Relaxed structures from a DFT study of the reaction SiHCl3(g) → SiHCl2* + Cl* (dissociative adsorption) at two neighbouring rebonded atoms at a step's foot (bare Si and bare Si) on otherwise H-covered Si(001)-2×1 with rebonded SB steps

They can include metastable forms and reference structures, such as a clean host or a free molecule. Learned potentials proposed many of the starting structures, and made any amorphous part.

A slab (Cl3H91Si205), relaxed in r2SCAN+rVV10 with the first 128 atoms held:
299
Lattice="15.3748 0 0 0 30.7495 0 0 0 25" pbc="T T F"
H 1.922 0.789 6
H 5.766 0.789 6
H 9.609 0.789 6
H 13.453 0.789 6
H 1.922 3.055 6
H 5.766 3.055 6
H 9.609 3.055 6
H 13.453 3.055 6
H 1.922 4.633 6
H 5.766 4.633 6
H 9.609 4.633 6
H 13.453 4.633 6
H 1.922 6.899 6
H 5.766 6.899 6
H 9.609 6.899 6
H 13.453 6.899 6
H 1.922 8.476 6
H 5.766 8.476 6
H 9.609 8.476 6
H 13.453 8.476 6
H 1.922 10.742 6
H 5.766 10.742 6
H 9.609 10.742 6
H 13.453 10.742 6
H 1.922 12.32 6
H 5.766 12.32 6
H 9.609 12.32 6
H 13.453 12.32 6
H 1.922 14.586 6
H 5.766 14.586 6
H 9.609 14.586 6
H 13.453 14.586 6
H 1.922 16.164 6
H 5.766 16.164 6
H 9.609 16.164 6
H 13.453 16.164 6
H 1.922 18.43 6
H 5.766 18.43 6
H 9.609 18.43 6
H 13.453 18.43 6
H 1.922 20.007 6
H 5.766 20.007 6
H 9.609 20.007 6
H 13.453 20.007 6
H 1.922 22.273 6
H 5.766 22.273 6
H 9.609 22.273 6
H 13.453 22.273 6
H 1.922 23.851 6
H 5.766 23.851 6
H 9.609 23.851 6
H 13.453 23.851 6
H 1.922 26.117 6
H 5.766 26.117 6
H 9.609 26.117 6
H 13.453 26.117 6
H 1.922 27.695 6
H 5.766 27.695 6
H 9.609 27.695 6
H 13.453 27.695 6
H 1.922 29.961 6
H 5.766 29.961 6
H 9.609 29.961 6
H 13.453 29.961 6
Si 1.922 1.922 6.968
Si 5.766 1.922 6.968
Si 9.609 1.922 6.968
Si 13.453 1.922 6.968
Si 1.922 5.766 6.968
Si 5.766 5.766 6.968
Si 9.609 5.766 6.968
Si 13.453 5.766 6.968
Si 1.922 9.609 6.968
Si 5.766 9.609 6.968
Si 9.609 9.609 6.968
Si 13.453 9.609 6.968
Si 1.922 13.453 6.968
Si 5.766 13.453 6.968
Si 9.609 13.453 6.968
Si 13.453 13.453 6.968
Si 1.922 17.297 6.968
Si 5.766 17.297 6.968
Si 9.609 17.297 6.968
Si 13.453 17.297 6.968
Si 1.922 21.14 6.968
Si 5.766 21.14 6.968
Si 9.609 21.14 6.968
Si 13.453 21.14 6.968
Si 1.922 24.984 6.968
Si 5.766 24.984 6.968
Si 9.609 24.984 6.968
Si 13.453 24.984 6.968
Si 1.922 28.828 6.968
Si 5.766 28.828 6.968
Si 9.609 28.828 6.968
Si 13.453 28.828 6.968
Si 0 1.922 8.327
Si 3.844 1.922 8.327
Si 7.687 1.922 8.327
Si 11.531 1.922 8.327
Si 0 5.766 8.327
Si 3.844 5.766 8.327
Si 7.687 5.766 8.327
Si 11.531 5.766 8.327
Si 0 9.609 8.327
Si 3.844 9.609 8.327
Si 7.687 9.609 8.327
Si 11.531 9.609 8.327
Si 0 13.453 8.327
Si 3.844 13.453 8.327
Si 7.687 13.453 8.327
Si 11.531 13.453 8.327
Si 0 17.297 8.327
Si 3.844 17.297 8.327
Si 7.687 17.297 8.327
Si 11.531 17.297 8.327
Si 0 21.14 8.327
Si 3.844 21.14 8.327
Si 7.687 21.14 8.327
Si 11.531 21.14 8.327
Si 0 24.984 8.327
Si 3.844 24.984 8.327
Si 7.687 24.984 8.327
Si 11.531 24.984 8.327
Si 0 28.828 8.327
Si 3.844 28.828 8.327
Si 7.687 28.828 8.327
Si 11.531 28.828 8.327
Si 0 3.844 9.63
Si 3.843 3.844 9.63
Si 7.687 3.844 9.631
Si 11.532 3.844 9.63
Si 3.861 11.527 9.613
Si 7.669 11.525 9.62
Si 11.55 11.525 9.619
Si 15.357 11.527 9.615
Si 3.863 26.91 9.616
Si 7.668 26.91 9.616
Si 11.551 26.911 9.616
Si 15.355 26.911 9.616
Si 3.867 15.381 9.667
Si 7.661 15.381 9.668
Si 11.558 15.381 9.668
Si 15.351 15.381 9.668
Si 3.876 19.218 9.711
Si 7.654 19.219 9.711
Si 11.564 19.219 9.711
Si 15.342 19.218 9.711
Si 3.868 23.057 9.669
Si 7.662 23.057 9.669
Si 11.556 23.057 9.669
Si 15.35 23.057 9.669
Si 0 7.717 9.794
Si 3.845 7.717 9.794
Si 7.684 7.717 9.794
Si 11.533 7.717 9.794
Si 3.845 30.718 9.793
Si 7.685 30.719 9.794
Si 11.534 30.718 9.793
Si 15.373 30.719 9.795
Si 1.922 3.844 10.945
Si 5.764 3.843 10.945
Si 9.61 3.841 10.944
Si 13.453 3.843 10.945
Si 1.923 11.497 10.868
Si 9.61 11.498 10.882
Si 9.611 15.388 10.95
Si 1.922 26.94 10.869
Si 9.609 26.94 10.869
Si 5.764 11.579 10.956
Si 13.452 11.58 10.958
Si 1.922 15.38 10.954
Si 1.922 19.218 11.006
Si 9.609 19.221 11.006
Si 1.922 23.056 10.953
Si 9.609 23.057 10.952
Si 5.765 26.857 10.957
Si 13.453 26.857 10.958
Si 5.763 15.431 11.071
Si 13.454 15.43 11.073
Si 5.765 23.009 11.073
Si 13.453 23.009 11.073
Si 1.923 7.757 11.235
Si 5.765 7.774 11.243
Si 9.608 7.751 11.233
Si 13.454 7.774 11.242
Si 5.765 19.219 11.174
Si 13.453 19.219 11.174
Si 1.922 30.679 11.234
Si 5.764 30.656 11.243
Si 9.611 30.676 11.232
Si 13.453 30.659 11.245
Si 1.922 13.392 12.161
Si 9.611 13.404 12.159
Si 1.922 25.043 12.161
Si 9.609 25.043 12.161
Si 5.757 13.473 12.333
Si 13.459 13.472 12.338
Si 1.922 17.269 12.304
Si 9.609 17.273 12.305
Si 1.922 21.168 12.304
Si 9.609 21.169 12.304
Si 5.766 24.966 12.338
Si 13.453 24.967 12.338
Si 1.922 2.009 12.429
Si 5.762 1.999 12.423
Si 9.613 2.005 12.425
Si 13.453 2.003 12.428
Si 1.923 5.677 12.43
Si 5.764 5.683 12.431
Si 9.609 5.673 12.432
Si 13.453 5.683 12.428
Si 1.924 9.848 12.524
Si 9.61 9.83 12.535
Si 1.922 28.588 12.525
Si 9.61 28.587 12.525
Si 5.76 9.871 12.552
Si 13.459 9.87 12.553
Si 5.765 17.273 12.556
Si 13.454 17.273 12.556
Si 5.765 21.165 12.556
Si 13.453 21.165 12.556
Si 5.765 28.557 12.559
Si 13.453 28.557 12.559
Si -0.001 2.638 13.642
Si 3.845 2.637 13.643
Si 7.686 2.623 13.634
Si 11.532 2.637 13.644
Si -0.001 5.049 13.643
Si 3.845 5.048 13.646
Si 7.684 5.029 13.635
Si 11.533 5.049 13.646
Si 0.065 13.131 13.569
Si 3.78 13.131 13.57
Si 7.746 13.157 13.554
Si 11.471 13.15 13.562
Si 0.062 25.303 13.567
Si 3.781 25.303 13.567
Si 7.75 25.304 13.567
Si 11.469 25.304 13.567
Si 0.026 10.632 13.735
Si 3.821 10.631 13.737
Si 11.514 10.648 13.695
Si 7.702 10.664 13.677
Si 0.024 27.802 13.737
Si 3.82 27.802 13.736
Si 7.711 27.802 13.736
Si 11.507 27.802 13.736
Si 0.116 17.18 13.805
Si 3.728 17.18 13.804
Si 7.803 17.185 13.804
Si 11.416 17.185 13.804
Si 0.116 21.256 13.804
Si 3.728 21.256 13.804
Si 7.803 21.258 13.803
Si 11.416 21.258 13.803
H 9.158 7.895 14.925
Si 0.712 15.067 14.901
Si 3.133 15.066 14.901
Si 8.398 15.075 14.903
Si 10.819 15.075 14.904
Si 0.712 23.37 14.901
Si 3.132 23.369 14.901
Si 8.399 23.371 14.901
Si 10.82 23.371 14.901
H -0.001 2.111 15.04
H 3.845 2.108 15.04
H 7.687 2.102 15.034
H 11.53 2.11 15.041
H 7.684 5.521 15.043
H -0.001 5.575 15.041
H 3.844 5.574 15.044
H 11.531 5.579 15.042
Si 0.715 19.219 14.981
Si 3.129 19.218 14.981
Si 8.402 19.222 14.981
Si 10.816 19.222 14.981
H 0.039 10.139 15.144
H 3.807 10.139 15.146
H 0.04 28.293 15.146
H 3.804 28.293 15.146
H 7.727 28.294 15.145
H 11.491 28.294 15.146
Si 8.65 8.127 16.284
Cl 6.615 8.157 16.274
H 0.228 15.067 16.315
H 3.617 15.067 16.315
H 7.91 15.07 16.315
H 11.306 15.072 16.316
H 0.227 23.369 16.314
H 3.616 23.369 16.314
H 7.914 23.37 16.314
H 11.304 23.37 16.314
H 0.221 19.219 16.391
H 3.623 19.219 16.391
H 7.908 19.221 16.391
H 11.31 19.221 16.391
Cl 9.36 9.897 16.988
Cl 9.292 6.635 17.504

A slab (Cl3H91Si205), relaxed in r2SCAN+rVV10 with the first 128 atoms held:
299
Lattice="15.3748 0 0 0 30.7495 0 0 0 25" pbc="T T F"
H 1.922 0.789 6
H 5.766 0.789 6
H 9.609 0.789 6
H 13.453 0.789 6
H 1.922 3.055 6
H 5.766 3.055 6
H 9.609 3.055 6
H 13.453 3.055 6
H 1.922 4.633 6
H 5.766 4.633 6
H 9.609 4.633 6
H 13.453 4.633 6
H 1.922 6.899 6
H 5.766 6.899 6
H 9.609 6.899 6
H 13.453 6.899 6
H 1.922 8.476 6
H 5.766 8.476 6
H 9.609 8.476 6
H 13.453 8.476 6
H 1.922 10.742 6
H 5.766 10.742 6
H 9.609 10.742 6
H 13.453 10.742 6
H 1.922 12.32 6
H 5.766 12.32 6
H 9.609 12.32 6
H 13.453 12.32 6
H 1.922 14.586 6
H 5.766 14.586 6
H 9.609 14.586 6
H 13.453 14.586 6
H 1.922 16.164 6
H 5.766 16.164 6
H 9.609 16.164 6
H 13.453 16.164 6
H 1.922 18.43 6
H 5.766 18.43 6
H 9.609 18.43 6
H 13.453 18.43 6
H 1.922 20.007 6
H 5.766 20.007 6
H 9.609 20.007 6
H 13.453 20.007 6
H 1.922 22.273 6
H 5.766 22.273 6
H 9.609 22.273 6
H 13.453 22.273 6
H 1.922 23.851 6
H 5.766 23.851 6
H 9.609 23.851 6
H 13.453 23.851 6
H 1.922 26.117 6
H 5.766 26.117 6
H 9.609 26.117 6
H 13.453 26.117 6
H 1.922 27.695 6
H 5.766 27.695 6
H 9.609 27.695 6
H 13.453 27.695 6
H 1.922 29.961 6
H 5.766 29.961 6
H 9.609 29.961 6
H 13.453 29.961 6
Si 1.922 1.922 6.968
Si 5.766 1.922 6.968
Si 9.609 1.922 6.968
Si 13.453 1.922 6.968
Si 1.922 5.766 6.968
Si 5.766 5.766 6.968
Si 9.609 5.766 6.968
Si 13.453 5.766 6.968
Si 1.922 9.609 6.968
Si 5.766 9.609 6.968
Si 9.609 9.609 6.968
Si 13.453 9.609 6.968
Si 1.922 13.453 6.968
Si 5.766 13.453 6.968
Si 9.609 13.453 6.968
Si 13.453 13.453 6.968
Si 1.922 17.297 6.968
Si 5.766 17.297 6.968
Si 9.609 17.297 6.968
Si 13.453 17.297 6.968
Si 1.922 21.14 6.968
Si 5.766 21.14 6.968
Si 9.609 21.14 6.968
Si 13.453 21.14 6.968
Si 1.922 24.984 6.968
Si 5.766 24.984 6.968
Si 9.609 24.984 6.968
Si 13.453 24.984 6.968
Si 1.922 28.828 6.968
Si 5.766 28.828 6.968
Si 9.609 28.828 6.968
Si 13.453 28.828 6.968
Si 0 1.922 8.327
Si 3.844 1.922 8.327
Si 7.687 1.922 8.327
Si 11.531 1.922 8.327
Si 0 5.766 8.327
Si 3.844 5.766 8.327
Si 7.687 5.766 8.327
Si 11.531 5.766 8.327
Si 0 9.609 8.327
Si 3.844 9.609 8.327
Si 7.687 9.609 8.327
Si 11.531 9.609 8.327
Si 0 13.453 8.327
Si 3.844 13.453 8.327
Si 7.687 13.453 8.327
Si 11.531 13.453 8.327
Si 0 17.297 8.327
Si 3.844 17.297 8.327
Si 7.687 17.297 8.327
Si 11.531 17.297 8.327
Si 0 21.14 8.327
Si 3.844 21.14 8.327
Si 7.687 21.14 8.327
Si 11.531 21.14 8.327
Si 0 24.984 8.327
Si 3.844 24.984 8.327
Si 7.687 24.984 8.327
Si 11.531 24.984 8.327
Si 0 28.828 8.327
Si 3.844 28.828 8.327
Si 7.687 28.828 8.327
Si 11.531 28.828 8.327
Si 0 3.844 9.63
Si 3.843 3.844 9.63
Si 7.687 3.843 9.63
Si 11.531 3.843 9.63
Si 3.861 11.527 9.613
Si 7.67 11.524 9.621
Si 11.549 11.524 9.62
Si 15.356 11.527 9.614
Si 3.863 26.911 9.616
Si 7.668 26.911 9.616
Si 11.551 26.911 9.616
Si 15.355 26.911 9.616
Si 3.867 15.381 9.667
Si 7.661 15.381 9.669
Si 11.558 15.381 9.667
Si 15.351 15.381 9.668
Si 3.876 19.219 9.711
Si 7.655 19.219 9.711
Si 11.565 19.219 9.71
Si 15.342 19.218 9.711
Si 3.868 23.057 9.669
Si 7.663 23.057 9.669
Si 11.556 23.057 9.669
Si 15.35 23.056 9.669
Si -0.001 7.717 9.793
Si 3.844 7.717 9.792
Si 7.685 7.718 9.794
Si 11.534 7.717 9.794
Si 3.846 30.719 9.794
Si 7.685 30.719 9.795
Si 11.533 30.719 9.794
Si 15.373 30.719 9.794
Si 1.922 3.843 10.944
Si 5.765 3.842 10.944
Si 9.609 3.841 10.944
Si 13.453 3.843 10.944
Si 1.922 11.498 10.868
Si 9.61 11.494 10.887
Si 9.611 15.388 10.949
Si 1.922 26.94 10.869
Si 9.609 26.94 10.869
Si 5.765 11.581 10.957
Si 13.452 11.581 10.959
Si 1.922 15.381 10.954
Si 1.922 19.218 11.007
Si 9.61 19.22 11.005
Si 1.922 23.056 10.953
Si 9.609 23.057 10.952
Si 5.766 26.857 10.958
Si 13.453 26.857 10.958
Si 5.763 15.431 11.071
Si 13.455 15.43 11.073
Si 5.765 23.009 11.073
Si 13.453 23.009 11.073
Si 1.922 7.757 11.234
Si 5.763 7.773 11.24
Si 9.61 7.751 11.232
Si 13.454 7.774 11.242
Si 5.765 19.219 11.174
Si 13.453 19.219 11.175
Si 1.922 30.679 11.234
Si 5.765 30.659 11.245
Si 9.609 30.678 11.234
Si 13.453 30.659 11.245
Si 1.923 13.393 12.162
Si 9.611 13.404 12.158
Si 1.922 25.043 12.161
Si 9.609 25.044 12.161
Si 5.757 13.474 12.335
Si 13.459 13.473 12.338
Si 1.923 17.268 12.305
Si 9.61 17.273 12.304
Si 1.922 21.167 12.304
Si 9.609 21.169 12.304
Si 5.766 24.967 12.338
Si 13.453 24.967 12.338
Si 1.922 2.009 12.428
Si 5.765 2.003 12.426
Si 9.609 2.008 12.429
Si 13.453 2.003 12.426
Si 1.922 5.677 12.428
Si 5.765 5.683 12.426
Si 9.61 5.674 12.428
Si 13.453 5.683 12.426
Si 1.923 9.848 12.522
Si 9.611 9.825 12.544
Si 1.922 28.588 12.525
Si 9.609 28.588 12.525
Si 5.756 9.87 12.551
Si 13.458 9.872 12.555
Si 5.766 17.274 12.556
Si 13.453 17.273 12.558
Si 5.766 21.165 12.555
Si 13.453 21.165 12.556
Si 5.765 28.557 12.559
Si 13.453 28.557 12.559
Si -0.001 2.638 13.642
Si 3.845 2.638 13.642
Si 7.686 2.637 13.642
Si 11.533 2.637 13.642
Si -0.001 5.049 13.642
Si 3.845 5.049 13.641
Si 7.685 5.049 13.641
Si 11.533 5.048 13.642
Si 0.065 13.132 13.569
Si 3.78 13.131 13.57
Si 7.747 13.158 13.551
Si 11.471 13.153 13.562
Si 0.063 25.303 13.567
Si 3.781 25.303 13.567
Si 7.75 25.304 13.567
Si 11.469 25.304 13.567
Si 0.026 10.633 13.734
Si 3.818 10.632 13.737
Si 7.701 10.66 13.676
Si 11.516 10.653 13.698
Si 0.024 27.802 13.736
Si 3.82 27.802 13.736
Si 7.711 27.802 13.736
Si 11.507 27.802 13.736
Si 0.116 17.18 13.805
Si 3.729 17.18 13.805
Si 7.803 17.185 13.803
Si 11.415 17.184 13.806
Si 0.116 21.256 13.804
Si 3.728 21.256 13.804
Si 7.803 21.258 13.803
Si 11.416 21.258 13.804
Si 0.713 15.066 14.903
Si 3.134 15.065 14.903
Si 8.394 15.075 14.903
Si 10.815 15.074 14.906
Si 0.712 23.369 14.901
Si 3.132 23.369 14.901
Si 8.399 23.371 14.9
Si 10.819 23.371 14.901
H -0.001 2.112 15.039
H 3.844 2.112 15.039
H 7.686 2.112 15.04
H 11.532 2.111 15.039
H -0.001 5.575 15.039
H 3.845 5.575 15.039
H 7.687 5.576 15.039
H 11.531 5.575 15.039
Si 0.715 19.218 14.981
Si 3.13 19.218 14.981
Si 8.401 19.222 14.98
Si 10.816 19.222 14.982
H 0.042 10.14 15.143
H 3.801 10.137 15.145
H 0.04 28.293 15.146
H 3.804 28.293 15.146
H 7.727 28.294 15.146
H 11.492 28.294 15.146
H 0.228 15.067 16.316
H 3.621 15.063 16.316
H 7.901 15.075 16.312
H 11.302 15.069 16.319
H 0.227 23.369 16.314
H 3.617 23.369 16.314
H 7.914 23.37 16.314
H 11.304 23.37 16.314
H 0.222 19.219 16.391
H 3.623 19.219 16.391
H 7.907 19.221 16.39
H 11.309 19.222 16.391
Cl 5.978 12.319 16.8
H 7.375 9.799 16.901
Cl 9.293 11.949 16.946
Si 7.498 11.143 17.473
Cl 7.4 11.04 19.498

A slab (Cl3H91Si205), relaxed in r2SCAN+rVV10 with the first 128 atoms held:
299
Lattice="15.3748 0 0 0 30.7495 0 0 0 25" pbc="T T F"
H 1.922 0.789 6
H 5.766 0.789 6
H 9.609 0.789 6
H 13.453 0.789 6
H 1.922 3.055 6
H 5.766 3.055 6
H 9.609 3.055 6
H 13.453 3.055 6
H 1.922 4.633 6
H 5.766 4.633 6
H 9.609 4.633 6
H 13.453 4.633 6
H 1.922 6.899 6
H 5.766 6.899 6
H 9.609 6.899 6
H 13.453 6.899 6
H 1.922 8.476 6
H 5.766 8.476 6
H 9.609 8.476 6
H 13.453 8.476 6
H 1.922 10.742 6
H 5.766 10.742 6
H 9.609 10.742 6
H 13.453 10.742 6
H 1.922 12.32 6
H 5.766 12.32 6
H 9.609 12.32 6
H 13.453 12.32 6
H 1.922 14.586 6
H 5.766 14.586 6
H 9.609 14.586 6
H 13.453 14.586 6
H 1.922 16.164 6
H 5.766 16.164 6
H 9.609 16.164 6
H 13.453 16.164 6
H 1.922 18.43 6
H 5.766 18.43 6
H 9.609 18.43 6
H 13.453 18.43 6
H 1.922 20.007 6
H 5.766 20.007 6
H 9.609 20.007 6
H 13.453 20.007 6
H 1.922 22.273 6
H 5.766 22.273 6
H 9.609 22.273 6
H 13.453 22.273 6
H 1.922 23.851 6
H 5.766 23.851 6
H 9.609 23.851 6
H 13.453 23.851 6
H 1.922 26.117 6
H 5.766 26.117 6
H 9.609 26.117 6
H 13.453 26.117 6
H 1.922 27.695 6
H 5.766 27.695 6
H 9.609 27.695 6
H 13.453 27.695 6
H 1.922 29.961 6
H 5.766 29.961 6
H 9.609 29.961 6
H 13.453 29.961 6
Si 1.922 1.922 6.968
Si 5.766 1.922 6.968
Si 9.609 1.922 6.968
Si 13.453 1.922 6.968
Si 1.922 5.766 6.968
Si 5.766 5.766 6.968
Si 9.609 5.766 6.968
Si 13.453 5.766 6.968
Si 1.922 9.609 6.968
Si 5.766 9.609 6.968
Si 9.609 9.609 6.968
Si 13.453 9.609 6.968
Si 1.922 13.453 6.968
Si 5.766 13.453 6.968
Si 9.609 13.453 6.968
Si 13.453 13.453 6.968
Si 1.922 17.297 6.968
Si 5.766 17.297 6.968
Si 9.609 17.297 6.968
Si 13.453 17.297 6.968
Si 1.922 21.14 6.968
Si 5.766 21.14 6.968
Si 9.609 21.14 6.968
Si 13.453 21.14 6.968
Si 1.922 24.984 6.968
Si 5.766 24.984 6.968
Si 9.609 24.984 6.968
Si 13.453 24.984 6.968
Si 1.922 28.828 6.968
Si 5.766 28.828 6.968
Si 9.609 28.828 6.968
Si 13.453 28.828 6.968
Si 0 1.922 8.327
Si 3.844 1.922 8.327
Si 7.687 1.922 8.327
Si 11.531 1.922 8.327
Si 0 5.766 8.327
Si 3.844 5.766 8.327
Si 7.687 5.766 8.327
Si 11.531 5.766 8.327
Si 0 9.609 8.327
Si 3.844 9.609 8.327
Si 7.687 9.609 8.327
Si 11.531 9.609 8.327
Si 0 13.453 8.327
Si 3.844 13.453 8.327
Si 7.687 13.453 8.327
Si 11.531 13.453 8.327
Si 0 17.297 8.327
Si 3.844 17.297 8.327
Si 7.687 17.297 8.327
Si 11.531 17.297 8.327
Si 0 21.14 8.327
Si 3.844 21.14 8.327
Si 7.687 21.14 8.327
Si 11.531 21.14 8.327
Si 0 24.984 8.327
Si 3.844 24.984 8.327
Si 7.687 24.984 8.327
Si 11.531 24.984 8.327
Si 0 28.828 8.327
Si 3.844 28.828 8.327
Si 7.687 28.828 8.327
Si 11.531 28.828 8.327
Si -0.001 3.844 9.63
Si 3.843 3.844 9.63
Si 7.688 3.844 9.631
Si 11.53 3.844 9.631
Si 3.862 11.527 9.614
Si 7.672 11.525 9.62
Si 11.55 11.526 9.615
Si 15.358 11.528 9.612
Si 3.863 26.91 9.616
Si 7.668 26.91 9.616
Si 11.551 26.911 9.616
Si 15.355 26.911 9.616
Si 3.866 15.382 9.667
Si 7.662 15.381 9.669
Si 11.558 15.381 9.668
Si 15.35 15.381 9.669
Si 3.876 19.219 9.711
Si 7.654 19.218 9.711
Si 11.564 19.218 9.711
Si 15.341 19.218 9.711
Si 3.868 23.057 9.669
Si 7.662 23.057 9.669
Si 11.556 23.057 9.669
Si 15.35 23.057 9.669
Si 0 7.716 9.792
Si 3.846 7.717 9.795
Si 7.686 7.717 9.796
Si 11.53 7.718 9.797
Si 3.844 30.718 9.793
Si 7.685 30.718 9.794
Si 11.534 30.718 9.794
Si 15.372 30.719 9.795
Si 1.921 3.844 10.944
Si 5.764 3.843 10.944
Si 9.609 3.846 10.948
Si 13.452 3.845 10.946
Si 1.922 11.499 10.868
Si 9.615 11.493 10.881
Si 13.455 11.588 10.95
Si 1.922 26.94 10.869
Si 9.609 26.939 10.869
Si 5.764 11.582 10.956
Si 1.922 15.382 10.954
Si 9.611 15.386 10.95
Si 1.921 19.219 11.006
Si 9.609 19.219 11.007
Si 1.922 23.056 10.953
Si 9.609 23.056 10.953
Si 5.765 26.857 10.957
Si 13.453 26.857 10.958
Si 5.762 15.434 11.069
Si 13.453 15.431 11.073
Si 5.765 23.009 11.073
Si 13.453 23.009 11.073
Si 9.606 7.749 11.244
Si 1.922 7.756 11.234
Si 5.767 7.771 11.246
Si 13.454 7.771 11.239
Si 5.765 19.219 11.174
Si 13.452 19.219 11.175
Si 1.921 30.679 11.234
Si 5.763 30.656 11.242
Si 9.611 30.678 11.232
Si 13.453 30.66 11.245
Si 1.921 13.394 12.162
Si 9.617 13.4 12.159
Si 1.922 25.043 12.161
Si 9.609 25.043 12.161
Si 5.757 13.477 12.33
Si 13.454 13.474 12.338
Si 1.921 17.27 12.304
Si 9.609 17.27 12.306
Si 1.921 21.168 12.304
Si 9.609 21.169 12.304
Si 5.765 24.966 12.338
Si 13.453 24.967 12.338
Si 1.921 2.01 12.429
Si 5.762 1.998 12.422
Si 9.612 2.006 12.426
Si 13.452 2.004 12.427
Si 1.922 5.677 12.43
Si 5.767 5.679 12.432
Si 9.606 5.673 12.443
Si 13.451 5.683 12.431
Si 1.921 9.849 12.522
Si 9.612 9.838 12.544
Si 13.469 9.877 12.536
Si 1.922 28.588 12.525
Si 9.609 28.588 12.524
Si 5.762 9.877 12.555
Si 5.765 17.274 12.557
Si 13.452 17.274 12.558
Si 5.765 21.165 12.556
Si 13.452 21.165 12.556
Si 5.765 28.557 12.559
Si 13.453 28.558 12.559
Si 3.845 2.637 13.641
Si 7.684 2.622 13.634
Si 11.532 2.639 13.643
Si 15.373 2.638 13.642
Si 3.845 5.049 13.645
Si 7.681 5.029 13.648
Si 15.373 5.05 13.644
Si 0.062 13.134 13.568
Si 3.78 13.135 13.569
Si 11.471 13.145 13.573
Si 7.745 13.161 13.55
Si 0.062 25.303 13.567
Si 3.781 25.303 13.567
Si 7.75 25.304 13.567
Si 11.469 25.303 13.567
Si 11.532 5.051 13.652
Si 0.024 10.635 13.736
Si 3.817 10.636 13.737
Si 11.535 10.64 13.718
Si 7.707 10.671 13.72
Si 0.024 27.802 13.736
Si 3.82 27.802 13.736
Si 7.711 27.803 13.736
Si 11.507 27.802 13.736
Si 0.115 17.181 13.804
Si 3.727 17.181 13.804
Si 7.802 17.184 13.807
Si 11.414 17.181 13.807
Si 0.115 21.257 13.804
Si 3.728 21.257 13.804
Si 7.803 21.258 13.804
Si 11.415 21.257 13.804
Si 0.71 15.068 14.902
Si 3.13 15.069 14.902
Si 8.396 15.071 14.907
Si 10.817 15.07 14.912
Si 0.711 23.37 14.901
Si 3.132 23.37 14.901
Si 8.399 23.371 14.901
Si 10.819 23.37 14.901
H -0.001 2.111 15.039
H 3.844 2.109 15.038
H 7.684 2.094 15.031
H 11.531 2.107 15.039
H 0 5.576 15.041
H 3.846 5.578 15.041
H 11.533 5.577 15.049
Si 0.714 19.219 14.981
Si 3.129 19.219 14.981
Si 8.401 19.222 14.982
Si 10.816 19.22 14.982
H 7.668 5.516 15.055
H 0.031 10.137 15.142
H 3.786 10.143 15.145
H 0.039 28.293 15.146
H 3.804 28.293 15.146
H 7.727 28.294 15.145
H 11.491 28.293 15.146
Cl 11.636 9.942 15.675
Si 7.595 9.985 15.945
Cl 8.445 8.125 16.16
H 0.225 15.067 16.315
H 3.614 15.07 16.315
H 7.902 15.056 16.316
H 11.305 15.066 16.323
H 0.227 23.369 16.314
H 3.616 23.369 16.314
H 7.914 23.37 16.314
H 11.304 23.37 16.314
H 0.221 19.218 16.391
H 3.623 19.219 16.391
H 7.907 19.221 16.391
H 11.309 19.22 16.392
H 6.21 9.874 16.454
Cl 8.547 11.341 17.166
